Relaxed structures: I4/mcm Cr5B3(112) on Pmmn CuTe(001)

1 cell of Cr5B3(112) on 4 of CuTe(001), with [11-1] along [100]; the film is strained by +4.3% and +2.6% in the plane and −1.3% along its normal. The learned potential PET-MAD placed the film on the substrate, for up to three pairs of terminations. DFT then relaxed up to 6 Å on each side of the interface, with the rest of the substrate held and the rest of the film rigid, and the same atoms of each slab alone.

The interface (24 B, 40 Cr, 16 Cu and 16 Te atoms), relaxed in r2SCAN+rVV10:
96
Lattice="6.3897 0 0 0 7.9688 0 0 0 38.4" pbc="T T F"
Te 1.595 3.972 7.394
Te 4.79 3.972 7.394
Te 1.595 7.956 7.394
Te 4.79 7.956 7.394
Cu 1.599 1.978 9.057
Cu 4.794 1.978 9.057
Cu 1.599 5.963 9.057
Cu 4.794 5.963 9.057
Cu 0.006 3.976 9.576
Cu 3.2 3.976 9.576
Cu 0.006 7.96 9.576
Cu 3.2 7.96 9.576
Te 3.192 1.985 11.229
Te 6.387 1.985 11.229
Te 3.192 5.969 11.229
Te 6.387 5.969 11.229
Te 1.561 3.857 14.141
Te 1.644 7.957 14.109
Te 4.984 7.883 14.537
Te 4.894 4.019 14.583
Cu 2.142 5.908 15.431
Cu 1.828 1.927 15.784
Cu 4.463 1.949 15.983
Cu 4.794 5.955 16.245
Cu 3.109 7.9 16.325
Cu 3.056 3.945 16.418
Cu 0.474 4.326 16.48
Cu 0.539 7.581 16.514
Te 0.069 1.901 17.76
Te 6.178 5.978 18.535
Te 3.027 7.447 18.763
Te 3.057 3.559 18.87
B 5.485 1.454 19.924
Cr 0.833 0.203 19.995
Cr 0.915 2.604 20.157
Cr 3.4 1.457 20.326
Cr 4.987 7.412 20.585
Cr 5.038 3.431 20.689
Cr 0.032 5.397 21.076
Cr 2.595 6.846 21.341
Cr 2.585 4.004 21.387
B 4.28 5.425 21.354
Cr 5.714 1.413 22.03
B 3.76 0.493 22.139
B 0.537 3.431 22.122
B 0.539 7.41 22.055
B 3.767 2.368 22.156
Cr 1.744 1.439 22.263
B 3.202 5.431 22.817
Cr 4.932 6.792 22.949
Cr 4.918 4.056 22.966
Cr 0.995 5.42 23.187
Cr 2.567 3.43 23.637
Cr 2.56 7.404 23.614
Cr 4.074 1.428 24.037
Cr 0.206 0.06 24.221
Cr 0.205 2.803 24.241
B 1.915 1.432 24.397
Cr 3.338 5.418 24.95
B 4.548 3.423 25.094
B 1.354 4.484 25.095
B 1.354 6.35 25.095
B 4.548 7.411 25.095
Cr 5.755 5.418 25.23
B 0.789 1.433 25.8
Cr 2.511 0.065 25.959
Cr 2.512 2.8 25.959
Cr 5.004 1.433 26.165
Cr 0.151 3.416 26.563
Cr 0.152 7.421 26.565
Cr 1.718 5.418 26.982
Cr 4.191 4.015 27.221
Cr 4.189 6.818 27.221
B 5.897 5.417 27.32
Cr 0.968 1.433 27.951
B 5.35 0.499 28.099
B 5.35 2.365 28.1
B 2.187 3.408 28.078
B 2.187 7.428 28.078
Cr 3.365 1.432 28.194
B 4.787 5.417 28.725
Cr 0.181 4.072 28.821
Cr 0.182 6.758 28.822
Cr 2.621 5.418 29.045
Cr 4.203 3.385 29.749
Cr 4.204 7.453 29.747
Cr 5.797 1.435 29.994
Cr 1.846 0.004 30.203
Cr 1.846 2.864 30.201
B 3.48 1.434 30.328
Cr 4.967 5.419 30.745
B 6.177 3.554 30.803
B 6.179 7.29 30.8
Cr 1.002 5.421 30.877
B 2.949 4.573 31.007
B 2.949 6.268 31.006

The strained slab of I4/mcm Cr5B3(112) alone (24 B and 40 Cr atoms), relaxed in r2SCAN+rVV10:
64
Lattice="6.3897 0 0 0 7.9688 0 0 0 25.6" pbc="T T F"
B 5.534 1.417 7.225
Cr 0.971 0.276 7.59
Cr 0.967 2.561 7.589
Cr 3.375 1.412 7.669
Cr 5.061 3.366 8.078
Cr 5.059 7.436 8.077
Cr 0.104 5.403 8.486
B 4.284 5.401 8.565
Cr 2.592 3.988 8.684
Cr 2.593 6.815 8.684
Cr 5.722 1.417 9.412
B 3.758 0.482 9.482
B 3.757 2.351 9.48
B 0.564 3.395 9.503
B 0.564 7.408 9.502
Cr 1.768 1.417 9.658
B 3.218 5.401 10.151
Cr 4.93 4.043 10.316
Cr 4.93 6.759 10.316
Cr 1.002 5.402 10.541
Cr 2.587 3.415 10.983
Cr 2.587 7.388 10.983
Cr 4.089 1.417 11.398
Cr 0.21 0.042 11.607
Cr 0.21 2.792 11.607
B 1.924 1.417 11.771
Cr 3.344 5.401 12.315
B 4.564 3.407 12.461
B 1.369 4.468 12.461
B 1.369 6.334 12.461
B 4.563 7.395 12.462
Cr 5.77 5.402 12.597
B 0.804 1.417 13.166
Cr 2.526 0.049 13.326
Cr 2.527 2.784 13.326
Cr 5.02 1.417 13.532
Cr 0.167 3.4 13.93
Cr 0.168 7.405 13.932
Cr 1.733 5.402 14.349
Cr 4.206 3.999 14.588
Cr 4.204 6.802 14.588
B 5.912 5.401 14.686
Cr 0.983 1.417 15.318
B 2.202 3.392 15.445
B 2.202 7.412 15.445
B 5.365 0.483 15.466
B 5.365 2.349 15.466
Cr 3.381 1.416 15.561
B 4.802 5.401 16.091
Cr 0.197 4.056 16.188
Cr 0.198 6.742 16.189
Cr 2.636 5.402 16.412
Cr 4.218 3.369 17.116
Cr 4.219 7.437 17.114
Cr 5.812 1.419 17.361
Cr 1.861 2.848 17.568
Cr 1.861 7.957 17.569
B 3.495 1.418 17.695
Cr 4.982 5.403 18.112
B 6.192 3.538 18.169
Cr 1.017 5.405 18.244
B 6.194 7.274 18.167
B 2.964 4.557 18.374
B 2.964 6.252 18.372

The interface (24 B, 40 Cr, 16 Cu and 16 Te atoms), relaxed in r2SCAN+rVV10:
96
Lattice="6.3897 0 0 0 7.9688 0 0 0 38.4" pbc="T T F"
Te 1.595 3.972 7.348
Te 4.79 3.972 7.348
Te 1.595 7.956 7.348
Te 4.79 7.956 7.348
Cu 1.599 1.978 9.011
Cu 4.794 1.978 9.011
Cu 1.599 5.963 9.011
Cu 4.794 5.963 9.011
Cu 0.006 3.976 9.53
Cu 3.2 3.976 9.53
Cu 0.006 7.96 9.53
Cu 3.2 7.96 9.53
Te 3.192 1.985 11.183
Te 6.387 1.985 11.183
Te 3.192 5.969 11.183
Te 6.387 5.969 11.183
Te 4.788 0.035 14.215
Te 1.554 3.998 14.235
Te 1.643 7.819 14.177
Te 4.759 4.068 14.538
Cu 1.801 1.882 15.637
Cu 4.61 1.99 15.925
Cu 1.363 5.965 15.909
Cu 5.111 6.09 15.999
Cu 0.027 0.258 16.158
Cu 0.143 3.758 16.445
Cu 3.257 7.85 16.365
Cu 2.779 3.898 16.518
Te 3.21 5.864 17.996
Te 3.004 1.841 18.06
Te 0.206 7.165 18.379
Te 6.361 3.706 19.051
Cr 4.702 1.92 20.043
Cr 4.791 5.918 19.994
Cr 2.166 6.553 20.503
Cr 5.886 0.031 20.593
Cr 2.154 1.348 20.615
B 3.776 7.916 20.613
B 3.249 3.044 21.247
B 3.247 4.848 21.225
Cr 5.213 3.968 21.385
B 0.078 1.967 21.489
Cr 1.256 3.943 21.535
B 0.088 5.931 21.498
B 2.703 7.914 22.066
Cr 4.404 6.542 22.246
Cr 4.411 1.332 22.276
Cr 0.534 7.933 22.51
Cr 2.065 1.967 22.825
Cr 2.046 5.916 22.792
Cr 3.591 3.947 23.242
Cr 6.09 2.571 23.55
Cr 6.097 5.321 23.538
B 1.429 3.945 23.657
Cr 2.87 7.923 24.224
B 0.901 0.909 24.378
B 4.066 1.966 24.375
B 4.071 5.928 24.366
B 0.901 6.977 24.378
Cr 5.291 7.926 24.491
B 0.315 3.948 25.066
Cr 2.038 2.58 25.226
Cr 2.039 5.315 25.226
Cr 4.531 3.948 25.431
Cr 6.067 5.942 25.85
Cr 6.067 1.955 25.852
Cr 1.214 7.932 26.27
Cr 3.705 1.333 26.476
Cr 3.708 6.562 26.477
B 5.431 7.932 26.624
Cr 0.477 3.949 27.204
B 4.871 3.005 27.335
B 4.87 4.891 27.335
B 1.689 1.963 27.375
B 1.69 5.934 27.376
Cr 2.877 3.948 27.455
B 4.312 7.933 28.026
Cr 6.054 1.32 28.175
Cr 6.053 6.575 28.175
Cr 2.145 7.934 28.413
Cr 3.693 1.951 28.87
Cr 3.694 5.946 28.874
Cr 5.294 3.948 29.247
B 3.024 3.947 29.54
Cr 1.321 2.505 29.605
Cr 1.319 5.391 29.604
Cr 0.531 7.933 30.134
Cr 4.487 7.932 30.093
B 5.607 1.903 30.246
B 5.607 5.993 30.248
B 2.531 0.843 30.395
B 2.528 7.052 30.393
Cr 3.708 2.597 30.966
B 2.07 3.948 30.988
Cr 3.707 5.296 30.966
Cr 6.246 3.95 31.058

The strained slab of I4/mcm Cr5B3(112) alone (24 B and 40 Cr atoms), relaxed in r2SCAN+rVV10:
64
Lattice="6.3897 0 0 0 7.9688 0 0 0 24" pbc="T T F"
Cr 4.685 1.954 6.503
Cr 4.685 5.937 6.502
B 3.772 7.93 6.923
Cr 5.986 7.93 6.993
Cr 2.099 1.351 7.109
Cr 2.099 6.54 7.109
B 3.223 3.063 7.577
B 3.223 4.828 7.576
B 0.097 2.048 7.751
Cr 5.227 3.945 7.776
B 0.097 5.842 7.751
Cr 1.268 3.945 7.982
B 2.743 7.93 8.494
Cr 4.451 1.355 8.611
Cr 4.451 6.536 8.61
Cr 0.478 7.93 8.884
Cr 2.092 1.949 9.227
Cr 2.092 5.941 9.227
Cr 3.615 3.946 9.638
Cr 6.108 2.572 9.927
Cr 6.108 5.319 9.927
B 1.449 3.945 10.055
Cr 2.892 7.93 10.638
B 0.906 0.906 10.767
B 4.084 1.962 10.756
B 4.084 5.929 10.756
B 0.907 6.985 10.767
Cr 5.296 7.93 10.899
B 0.327 3.945 11.463
Cr 2.049 2.577 11.622
Cr 2.05 5.313 11.622
Cr 4.542 3.945 11.828
Cr 6.078 1.952 12.248
Cr 6.078 5.939 12.246
Cr 1.225 7.929 12.667
Cr 3.716 1.331 12.872
Cr 3.719 6.559 12.873
B 5.442 7.929 13.02
Cr 0.489 3.946 13.6
B 4.882 3.002 13.732
B 4.882 4.888 13.732
B 1.7 1.96 13.771
B 1.701 5.931 13.772
Cr 2.888 3.946 13.851
B 4.324 7.93 14.423
Cr 6.065 1.317 14.571
Cr 6.064 6.572 14.571
Cr 2.156 7.931 14.81
Cr 3.704 1.948 15.266
Cr 3.705 5.943 15.27
Cr 5.305 3.945 15.643
B 3.035 3.944 15.937
Cr 1.332 2.502 16.002
Cr 1.33 5.388 16
Cr 0.542 7.93 16.53
Cr 4.498 7.929 16.49
B 5.618 1.9 16.642
B 5.618 5.99 16.644
B 2.542 0.84 16.791
B 2.54 7.049 16.79
Cr 3.72 2.594 17.362
B 2.081 3.945 17.385
Cr 3.719 5.293 17.362
Cr 6.257 3.947 17.454

The interface (24 B, 40 Cr, 16 Cu and 16 Te atoms), relaxed in r2SCAN+rVV10:
96
Lattice="6.3897 0 0 0 7.9688 0 0 0 38.4" pbc="T T F"
Te 1.595 3.972 7.165
Te 4.79 3.972 7.165
Te 1.595 7.956 7.165
Te 4.79 7.956 7.165
Cu 1.599 1.978 8.828
Cu 4.794 1.978 8.828
Cu 1.599 5.963 8.828
Cu 4.794 5.963 8.828
Cu 0.006 3.976 9.347
Cu 3.2 3.976 9.347
Cu 0.006 7.96 9.347
Cu 3.2 7.96 9.347
Te 3.192 1.985 11
Te 6.387 1.985 11
Te 3.192 5.969 11
Te 6.387 5.969 11
Te 1.641 3.982 13.899
Te 1.638 7.953 13.9
Te 4.849 0.17 14.29
Te 4.85 3.786 14.285
Cu 1.639 1.983 15.453
Cu 1.808 5.967 15.494
Cu 4.636 5.961 15.486
Cu 0.298 0.039 16.161
Cu 3.013 0.068 16.245
Cu 4.917 1.981 16.217
Cu 0.296 3.927 16.155
Cu 3.015 3.898 16.244
Te 0.065 5.966 17.612
Te 3.334 5.968 17.769
Te 2.712 1.984 17.913
Te 5.977 1.982 18.686
B 4.989 5.098 20.162
Cr 0.511 5.968 20.172
B 4.989 6.838 20.163
B 1.736 4.118 20.369
Cr 3 5.968 20.354
B 1.736 7.819 20.369
B 4.387 1.983 20.833
Cr 6.061 0.554 20.893
Cr 6.061 3.414 20.892
Cr 2.192 1.983 21.143
Cr 3.717 0.008 21.43
Cr 3.717 3.959 21.43
Cr 5.315 5.968 22.093
Cr 1.389 4.64 22.305
Cr 1.389 7.296 22.305
B 3.144 5.968 22.425
Cr 4.553 1.983 22.937
B 2.575 1.052 23.034
B 2.575 2.915 23.034
B 5.763 0.022 23.052
B 5.763 3.945 23.051
Cr 0.592 1.984 23.181
B 2.036 5.968 23.819
Cr 3.735 4.563 23.907
Cr 3.735 7.372 23.907
Cr 6.226 5.968 24.16
Cr 1.375 0.002 24.574
Cr 1.375 3.965 24.574
Cr 2.916 1.983 24.97
Cr 5.411 0.613 25.177
Cr 5.407 3.353 25.175
B 0.741 1.984 25.334
Cr 2.165 5.968 25.904
B 3.372 3.974 26.039
B 0.178 5.035 26.04
B 0.178 6.901 26.04
B 3.372 7.962 26.04
Cr 4.579 5.969 26.175
B 6.01 1.984 26.722
Cr 1.347 0.613 26.887
Cr 1.348 3.353 26.887
Cr 3.846 1.984 27.089
Cr 5.382 3.989 27.534
Cr 5.383 7.95 27.536
Cr 0.574 5.968 27.973
Cr 3.014 4.614 28.184
Cr 3.013 7.323 28.184
B 4.728 5.969 28.338
Cr 6.176 1.985 28.826
B 0.99 0.008 28.974
B 4.198 1.05 28.983
B 4.198 2.918 28.983
B 0.989 3.957 28.974
Cr 2.241 1.983 29.108
Cr 5.374 4.533 29.812
Cr 5.373 7.404 29.815
B 3.666 5.968 29.876
Cr 1.417 5.965 30.008
Cr 2.865 0.062 30.41
Cr 2.861 3.906 30.408
Cr 4.58 1.984 30.794
Cr 0.616 0.833 30.903
Cr 0.617 3.13 30.902
B 2.437 1.981 31.27

The strained slab of I4/mcm Cr5B3(112) alone (24 B and 40 Cr atoms), relaxed in r2SCAN+rVV10:
64
Lattice="6.3897 0 0 0 7.9688 0 0 0 25.6" pbc="T T F"
B 4.994 5.113 7.203
B 4.994 6.828 7.202
B 1.765 4.103 7.431
Cr 0.545 5.971 7.374
B 1.765 7.838 7.431
Cr 2.998 5.971 7.522
B 4.472 1.986 7.91
Cr 6.111 0.55 8.062
Cr 6.111 3.422 8.062
Cr 2.183 1.986 8.271
Cr 3.744 0.026 8.493
Cr 3.745 3.946 8.493
Cr 5.345 5.97 9.165
Cr 1.409 4.632 9.408
Cr 1.408 7.309 9.408
B 3.175 5.971 9.522
Cr 4.591 1.986 10.041
B 2.615 1.05 10.133
B 2.615 2.922 10.133
B 5.777 0.018 10.166
B 5.777 3.954 10.165
Cr 0.624 1.986 10.279
B 2.062 5.97 10.915
Cr 3.761 4.569 11.011
Cr 3.762 7.371 11.011
Cr 6.253 5.97 11.27
Cr 1.404 0.007 11.669
Cr 1.404 3.965 11.669
Cr 2.946 1.985 12.072
Cr 5.441 0.615 12.279
Cr 5.437 3.355 12.277
B 0.771 1.986 12.437
Cr 2.195 5.97 13.006
B 3.402 3.977 13.141
B 0.208 5.037 13.142
B 0.208 6.904 13.142
B 3.402 7.965 13.142
Cr 4.609 5.971 13.277
B 6.04 1.986 13.824
Cr 1.377 0.615 13.989
Cr 1.378 3.355 13.989
Cr 3.877 1.987 14.191
Cr 5.412 3.991 14.636
Cr 5.413 7.953 14.638
Cr 0.604 5.97 15.075
Cr 3.044 4.616 15.286
Cr 3.043 7.325 15.286
B 4.758 5.971 15.441
Cr 6.206 1.988 15.928
B 1.02 0.01 16.076
B 4.228 1.052 16.085
B 4.228 2.92 16.085
B 1.019 3.959 16.076
Cr 2.271 1.986 16.211
Cr 5.404 4.536 16.914
Cr 5.403 7.407 16.917
B 3.696 5.971 16.978
Cr 1.447 5.968 17.11
Cr 2.895 0.064 17.512
Cr 2.891 3.908 17.51
Cr 4.61 1.986 17.896
Cr 0.646 0.835 18.005
Cr 0.647 3.132 18.004
B 2.467 1.984 18.372
